Relaxed structures: P4/mbm Nb3B2(110) on Fm-3m PtIn2(110)

2 cells of Nb3B2(110) on 2 of PtIn2(110), with [001] along [001]; the film is strained by +3.1% and −2.9% in the plane and +0.4% along its normal. The learned potential PET-MAD placed the film on the substrate, for up to three pairs of terminations. DFT then relaxed up to 6 Å on each side of the interface, with the rest of the substrate held and the rest of the film rigid, and the same atoms of each slab alone.

The interface (24 B, 24 In, 36 Nb and 12 Pt atoms), relaxed in r2SCAN+rVV10:
96
Lattice="0 6.3868 0 -9.0322 0 0 0 0 38.4" pbc="T T F"
In -4.518 1.643 6.517
In -0.002 1.643 6.517
In -4.518 4.732 6.518
In -0.002 4.732 6.518
Pt -6.776 3.189 6.631
Pt -2.26 3.189 6.631
In -6.776 1.582 8.805
In -2.26 1.582 8.805
In -6.773 4.801 8.8
In -2.257 4.801 8.8
Pt -4.517 6.383 8.758
Pt -0.001 6.383 8.758
In -4.516 1.597 11.033
In 0 1.597 11.033
Pt -6.774 3.193 11.033
Pt -2.258 3.193 11.033
In -4.516 4.79 11.033
In 0 4.79 11.033
Pt -4.518 0.002 13.239
Pt -0.002 0.001 13.317
In -6.783 1.592 13.284
In -2.253 1.592 13.284
In -6.782 4.798 13.282
In -2.254 4.798 13.282
In -4.52 1.613 15.482
Pt -6.834 3.197 15.498
Pt -2.207 3.197 15.5
In -4.52 4.78 15.483
In -0.005 1.522 15.653
In -0.005 4.872 15.655
Pt -4.522 0.005 17.706
In -6.821 1.639 17.742
In -2.223 1.639 17.745
In -6.819 4.757 17.742
In -2.225 4.756 17.744
Pt -0.007 0.003 18.384
Nb -4.528 1.642 19.861
Nb -4.527 4.756 19.862
Nb -6.772 0.005 20.181
Nb -2.284 0.005 20.181
Nb -6.771 3.199 20.275
Nb -2.285 3.199 20.277
Nb -0.012 1.607 20.952
Nb -0.012 4.791 20.952
B -4.528 0.006 21.578
B -4.528 3.199 21.621
B -8.08 0.006 22.43
B -0.977 0.006 22.43
Nb -6.153 1.599 22.504
Nb -2.904 1.599 22.505
B -8.09 3.199 22.467
B -0.967 3.199 22.467
Nb -6.153 4.799 22.504
Nb -2.904 4.799 22.505
B -4.529 0.006 23.419
B -4.529 3.199 23.435
Nb -0.012 1.601 24.049
Nb -0.012 4.797 24.049
Nb -6.795 0.006 24.673
Nb -2.262 0.006 24.673
Nb -6.794 3.2 24.677
Nb -2.263 3.199 24.677
Nb -4.529 1.603 25.294
Nb -4.529 4.796 25.294
B -0.012 0.006 25.942
B -0.012 3.199 25.942
B -5.472 0.001 26.867
B -3.585 0.015 26.866
Nb -7.431 1.604 26.866
Nb -1.626 1.6 26.866
B -5.472 3.194 26.867
B -3.585 3.208 26.866
Nb -7.431 4.797 26.866
Nb -1.626 4.794 26.866
B -0.013 0.008 27.776
B -0.013 3.201 27.776
Nb -4.53 1.603 28.428
Nb -4.53 4.796 28.428
Nb -6.766 0.007 29.077
Nb -2.292 0.007 29.076
Nb -6.766 3.2 29.077
Nb -2.292 3.2 29.076
Nb -0.013 1.602 29.694
Nb -0.013 4.796 29.694
B -4.528 0.007 30.212
B -4.528 3.201 30.212
B -8.141 0.008 31.084
B -0.915 0.006 31.087
B -8.141 3.202 31.084
B -0.915 3.2 31.087
Nb -6.065 1.604 31.288
Nb -2.988 1.604 31.289
Nb -6.065 4.797 31.288
Nb -2.988 4.797 31.289
B -4.525 0.009 31.916
B -4.525 3.202 31.916

The strained slab of P4/mbm Nb3B2(110) alone (24 B and 36 Nb atoms), relaxed in r2SCAN+rVV10:
60
Lattice="0 6.3868 0 -9.0322 0 0 0 0 25.6" pbc="T T F"
Nb -4.534 1.606 6.758
Nb -4.534 4.799 6.758
Nb -6.722 0.009 7.146
Nb -2.345 0.009 7.146
Nb -6.722 3.202 7.146
Nb -2.345 3.202 7.146
Nb -0.017 1.605 7.914
Nb -0.017 4.799 7.914
B -4.533 0.009 8.491
B -4.533 3.202 8.491
B -8.078 0.009 9.368
B -0.988 0.009 9.368
Nb -6.153 1.605 9.402
Nb -2.913 1.605 9.402
B -8.078 3.202 9.368
B -0.988 3.202 9.368
Nb -6.153 4.799 9.402
Nb -2.913 4.799 9.402
B -4.533 0.009 10.341
B -4.533 3.202 10.341
Nb -0.017 1.605 10.965
Nb -0.017 4.799 10.965
Nb -6.799 0.009 11.585
Nb -2.267 0.008 11.585
Nb -6.799 3.202 11.585
Nb -2.267 3.202 11.585
Nb -4.534 1.605 12.208
Nb -4.534 4.799 12.208
B -0.016 0.009 12.857
B -0.016 3.202 12.857
B -5.476 0.004 13.781
B -3.589 0.017 13.78
Nb -7.435 1.606 13.781
Nb -1.63 1.603 13.781
B -5.476 3.197 13.781
B -3.589 3.211 13.78
Nb -7.435 4.8 13.781
Nb -1.63 4.797 13.781
B -0.017 0.011 14.69
B -0.017 3.204 14.69
Nb -4.534 1.606 15.342
Nb -4.534 4.799 15.342
Nb -6.771 0.01 15.991
Nb -2.296 0.01 15.991
Nb -6.771 3.203 15.991
Nb -2.296 3.203 15.991
Nb -0.018 1.605 16.608
Nb -0.018 4.799 16.608
B -4.533 0.01 17.126
B -4.533 3.204 17.126
B -8.145 0.011 17.998
B -0.919 0.009 18.001
B -8.145 3.205 17.998
B -0.919 3.203 18.001
Nb -6.069 1.606 18.203
Nb -2.992 1.607 18.203
Nb -6.069 4.8 18.203
Nb -2.992 4.8 18.203
B -4.53 0.012 18.83
B -4.53 3.205 18.83

The interface (24 B, 24 In, 36 Nb and 12 Pt atoms), relaxed in r2SCAN+rVV10:
96
Lattice="0 6.3868 0 -9.0322 0 0 0 0 38.4" pbc="T T F"
In -4.518 1.643 6.739
In -0.002 1.643 6.739
In -4.518 4.732 6.74
In -0.002 4.732 6.74
Pt -6.776 3.189 6.853
Pt -2.26 3.189 6.853
In -6.776 1.582 9.027
In -2.26 1.582 9.027
In -6.773 4.801 9.022
In -2.257 4.801 9.022
Pt -4.517 6.383 8.98
Pt -0.001 6.383 8.98
In -4.516 1.597 11.255
In 0 1.597 11.255
Pt -6.774 3.193 11.255
Pt -2.258 3.193 11.255
In -4.516 4.79 11.255
In 0 4.79 11.255
Pt -4.517 0.002 13.49
Pt -0.001 0.001 13.472
In -6.793 1.601 13.516
In -2.242 1.601 13.516
In -6.793 4.789 13.514
In -2.242 4.789 13.514
In -4.519 1.573 15.731
In -0.002 1.593 15.744
In -4.519 4.819 15.731
In -0.002 4.799 15.745
Pt -6.745 3.196 15.778
Pt -2.292 3.196 15.777
Pt -0.004 0.004 17.992
In -6.637 1.617 17.978
In -2.403 1.617 17.978
In -6.636 4.778 17.978
In -2.403 4.778 17.978
Pt -4.52 0.005 19.068
B -0.005 1.588 19.54
B -0.005 4.808 19.541
Nb -7.413 0.005 20.355
Nb -1.628 0.005 20.354
B -5.447 1.627 20.371
B -3.594 1.627 20.371
Nb -7.478 3.198 20.354
Nb -1.563 3.198 20.354
B -5.447 4.769 20.371
B -3.594 4.769 20.371
B -0.004 1.584 21.298
B -0.004 4.812 21.298
Nb -4.521 3.198 21.825
Nb -4.521 0.005 21.919
Nb -6.788 1.606 22.511
Nb -2.254 1.606 22.511
Nb -6.788 4.79 22.511
Nb -2.254 4.79 22.511
Nb -0.005 0.005 23.139
Nb -0.005 3.198 23.13
B -4.521 1.598 23.767
B -4.521 4.798 23.767
Nb -6.138 0.005 24.698
Nb -2.903 0.005 24.698
B -8.084 1.603 24.703
B -0.958 1.603 24.703
Nb -6.139 3.198 24.696
Nb -2.902 3.198 24.696
B -8.084 4.793 24.703
B -0.958 4.793 24.703
B -4.52 1.602 25.616
B -4.52 4.795 25.616
Nb -0.005 0.004 26.265
Nb -0.005 3.198 26.265
Nb -6.776 1.602 26.88
Nb -2.267 1.602 26.88
Nb -6.776 4.795 26.88
Nb -2.267 4.795 26.88
Nb -4.522 0.004 27.511
Nb -4.522 3.198 27.511
B -0.005 1.601 28.131
B -0.005 4.794 28.131
Nb -7.42 0.005 29.051
Nb -1.619 0.004 29.051
B -5.486 1.601 29.098
B -3.556 1.601 29.096
Nb -7.42 3.199 29.051
Nb -1.619 3.198 29.051
B -5.486 4.794 29.098
B -3.556 4.794 29.096
B -0.006 1.601 29.963
B -0.006 4.795 29.963
Nb -4.52 0.003 30.542
Nb -4.52 3.197 30.542
Nb -6.83 1.603 31.346
Nb -2.202 1.601 31.348
Nb -6.83 4.797 31.346
Nb -2.202 4.795 31.348
Nb -0.005 0.007 31.703
Nb -0.005 3.2 31.703

The strained slab of P4/mbm Nb3B2(110) alone (24 B and 36 Nb atoms), relaxed in r2SCAN+rVV10:
60
Lattice="0 6.3868 0 -9.0322 0 0 0 0 25.6" pbc="T T F"
B -0.006 1.601 6.763
B -0.006 4.795 6.763
Nb -7.476 0.004 7.422
Nb -1.568 0.004 7.422
Nb -7.475 3.198 7.422
Nb -1.568 3.198 7.422
B -5.456 1.601 7.592
B -3.588 1.601 7.593
B -5.456 4.795 7.592
B -3.588 4.795 7.592
B -0.006 1.601 8.493
B -0.006 4.795 8.493
Nb -4.522 0.005 8.947
Nb -4.522 3.198 8.947
Nb -6.794 1.601 9.624
Nb -2.25 1.601 9.624
Nb -6.794 4.795 9.624
Nb -2.25 4.795 9.624
Nb -0.006 0.005 10.276
Nb -0.006 3.198 10.276
B -4.522 1.601 10.896
B -4.522 4.795 10.896
Nb -6.137 0.005 11.81
Nb -2.906 0.005 11.809
B -8.073 1.601 11.828
B -0.971 1.601 11.828
Nb -6.137 3.198 11.81
Nb -2.906 3.198 11.809
B -8.073 4.794 11.828
B -0.971 4.794 11.828
B -4.521 1.601 12.739
B -4.521 4.795 12.739
Nb -0.006 0.004 13.387
Nb -0.006 3.197 13.387
Nb -6.777 1.601 14.003
Nb -2.268 1.601 14.003
Nb -6.777 4.795 14.003
Nb -2.268 4.795 14.003
Nb -4.523 0.004 14.634
Nb -4.523 3.197 14.634
B -0.006 1.601 15.254
B -0.006 4.794 15.254
Nb -7.421 0.005 16.174
Nb -1.62 0.004 16.174
B -5.487 1.6 16.221
B -3.557 1.601 16.219
Nb -7.421 3.198 16.174
Nb -1.62 3.197 16.174
B -5.487 4.794 16.221
B -3.557 4.794 16.219
B -0.008 1.601 17.086
B -0.008 4.795 17.086
Nb -4.522 0.003 17.665
Nb -4.522 3.196 17.665
Nb -6.832 1.603 18.469
Nb -2.203 1.601 18.471
Nb -6.832 4.796 18.469
Nb -2.203 4.794 18.471
Nb -0.006 0.006 18.826
Nb -0.006 3.2 18.826

The interface (24 B, 24 In, 36 Nb and 12 Pt atoms), relaxed in r2SCAN+rVV10:
96
Lattice="0 6.3868 0 -9.0322 0 0 0 0 40.32" pbc="T T F"
In -4.518 1.643 7.253
In -0.002 1.643 7.253
In -4.518 4.732 7.254
In -0.002 4.732 7.254
Pt -6.776 3.189 7.367
Pt -2.26 3.189 7.367
In -6.776 1.582 9.542
In -2.26 1.582 9.542
In -6.773 4.801 9.537
In -2.257 4.801 9.537
Pt -4.517 6.383 9.495
Pt -0.001 6.383 9.495
In -4.516 1.597 11.77
In 0 1.597 11.77
Pt -6.774 3.193 11.77
Pt -2.258 3.193 11.77
In -4.516 4.79 11.77
In 0 4.79 11.77
In -6.762 4.854 13.946
Pt -4.465 0.004 14.044
Pt -0.049 0.009 13.991
In -6.754 1.552 13.955
In -2.276 1.656 14.083
In -2.27 4.741 14.083
In -0.027 1.702 16.141
Pt -6.69 3.215 16.062
In -0.038 4.746 16.173
In -4.436 1.567 16.333
In -4.435 4.845 16.338
Pt -2.276 3.208 16.668
Pt -0.014 0.057 18.236
In -6.731 1.693 18.281
In -6.755 4.769 18.27
Pt -4.656 0.018 18.723
In -2.521 1.583 19.004
In -2.516 4.839 18.996
Nb -8.928 1.765 20.214
Nb -8.925 4.775 20.223
Nb -6.526 0.064 20.808
Nb -6.6 3.262 20.877
B -1.983 1.683 21.478
B -1.984 4.84 21.48
Nb -3.668 0.068 22.135
Nb -0.418 0.07 22.317
B -7.536 1.656 22.285
B -5.663 1.656 22.307
Nb -3.644 3.263 22.277
B -7.535 4.868 22.289
B -5.662 4.867 22.31
Nb -0.437 3.262 22.37
B -2.113 1.655 23.242
B -2.112 4.87 23.244
Nb -6.598 0.069 23.863
Nb -6.607 3.262 23.869
Nb -4.339 1.662 24.432
Nb -4.339 4.865 24.433
Nb -8.864 1.656 24.499
Nb -8.863 4.869 24.5
Nb -2.112 0.07 25.107
Nb -2.109 3.264 25.114
B -6.597 1.666 25.747
B -6.597 4.86 25.747
Nb -8.229 0.067 26.666
Nb -5.002 0.07 26.666
B -3.043 1.661 26.666
B -1.157 1.675 26.666
Nb -8.229 3.261 26.666
Nb -5.002 3.264 26.666
B -3.043 4.854 26.666
B -1.157 4.868 26.666
B -6.615 1.667 27.59
B -6.615 4.86 27.59
Nb -2.113 0.07 28.213
Nb -2.113 3.263 28.213
Nb -8.873 1.667 28.821
Nb -8.873 4.86 28.821
Nb -4.348 1.667 28.91
Nb -4.348 4.861 28.91
Nb -6.63 0.07 29.468
Nb -6.63 3.263 29.468
B -2.119 1.666 30.047
B -2.119 4.86 30.047
Nb -0.468 0.069 30.975
B -7.597 1.667 31.021
B -5.696 1.666 31.043
Nb -0.468 3.263 30.975
B -7.597 4.86 31.021
B -5.696 4.859 31.043
Nb -3.581 0.071 31.128
Nb -3.581 3.265 31.128
B -2.012 1.669 31.779
B -2.012 4.862 31.779
Nb -6.71 0.072 32.463
Nb -6.71 3.266 32.463
Nb -8.87 1.65 33.102
Nb -8.87 4.844 33.102

The strained slab of P4/mbm Nb3B2(110) alone (24 B and 36 Nb atoms), relaxed in r2SCAN+rVV10:
60
Lattice="0 6.3868 0 -9.0322 0 0 0 0 25.92" pbc="T T F"
Nb -8.711 1.679 6.474
Nb -8.714 4.873 6.474
Nb -6.685 0.083 7.126
Nb -6.686 3.276 7.126
B -1.984 1.68 7.871
B -1.984 4.873 7.871
Nb -3.564 0.083 8.531
Nb -3.565 3.276 8.53
Nb -0.434 0.083 8.613
B -7.542 1.679 8.582
B -5.626 1.68 8.553
Nb -0.434 3.276 8.613
B -7.542 4.873 8.582
B -5.626 4.873 8.553
B -2.05 1.68 9.608
B -2.05 4.873 9.608
Nb -6.574 0.083 10.146
Nb -6.574 3.276 10.146
Nb -4.31 1.68 10.726
Nb -4.31 4.873 10.726
Nb -8.821 1.679 10.792
Nb -8.821 4.872 10.792
Nb -2.066 0.083 11.413
Nb -2.066 3.277 11.413
B -6.557 1.679 12.037
B -6.557 4.872 12.037
Nb -8.188 0.081 12.961
Nb -4.961 0.084 12.961
B -3.002 1.674 12.961
B -1.115 1.688 12.961
Nb -8.188 3.274 12.961
Nb -4.961 3.277 12.961
B -3.002 4.868 12.961
B -1.115 4.881 12.961
B -6.574 1.68 13.885
B -6.574 4.873 13.885
Nb -2.072 0.083 14.508
Nb -2.072 3.276 14.508
Nb -8.832 1.68 15.116
Nb -8.832 4.873 15.116
Nb -4.306 1.681 15.205
Nb -4.306 4.874 15.205
Nb -6.588 0.083 15.764
Nb -6.588 3.276 15.764
B -2.077 1.68 16.343
B -2.077 4.873 16.343
Nb -0.426 0.083 17.27
B -7.555 1.68 17.317
B -5.654 1.679 17.338
Nb -0.426 3.276 17.27
B -7.555 4.873 17.317
B -5.654 4.872 17.338
Nb -3.54 0.085 17.424
Nb -3.54 3.278 17.424
B -1.97 1.682 18.074
B -1.97 4.876 18.074
Nb -6.668 0.086 18.758
Nb -6.668 3.279 18.758
Nb -8.828 1.663 19.398
Nb -8.828 4.857 19.398
